Relaxed structures: NiBi3 with Ga on 7 of 24 Bi sites

The cell and atoms relaxed within their starting symmetry. The learned potential PET-MAD chose the sites of any additives.

The crystal (Bi17Ga7Ni8), relaxed in r2SCAN:
{"group": "Cm", "cell": {"a": 20.516, "b": 7.919, "c": 14.473, "beta": 134.32}, "sites": [["Bi", "2a", 0.0151, 0.5, 0.6471], ["Bi", "2a", 0.0153, 0, 0.6283], ["Bi", "2a", 0.0268, 0, 0.1978], ["Bi", "2a", 0.2061, 0.5, 0.9932], ["Bi", "2a", 0.2255, 0, 0.5258], ["Bi", "2a", 0.2284, 0, 0.0546], ["Bi", "2a", 0.341, 0.5, 0.3116], ["Bi", "2a", 0.3715, 0.5, 0.8609], ["Bi", "2a", 0.3807, 0, 0.8676], ["Bi", "4b", 0.002, 0.2816, 0.4184], ["Bi", "4b", 0.0835, 0.2777, 0.096], ["Bi", "4b", 0.2377, 0.2521, 0.8374], ["Bi", "4b", 0.397, 0.2545, 0.6626], ["Ga", "2a", 0.001, 0.5, 0.1735], ["Ga", "2a", 0.1672, 0.5, 0.3614], ["Ga", "2a", 0.3414, 0, 0.3264], ["Ga", "4b", 0.2446, 0.2358, 0.3629], ["Ga", "4b", 0.3737, 0.2462, 0.1409], ["Ni", "2a", 0.3276, 0.5, 0.4865], ["Ni", "2a", 0.3338, 0, 0.4886], ["Ni", "2a", 0.3372, 0, 0.0112], ["Ni", "2a", 0.3449, 0.5, 0.0219], ["Ni", "4b", 0.403, 0.2483, 0.4728], ["Ni", "4b", 0.4269, 0.2487, 0.0311]]}
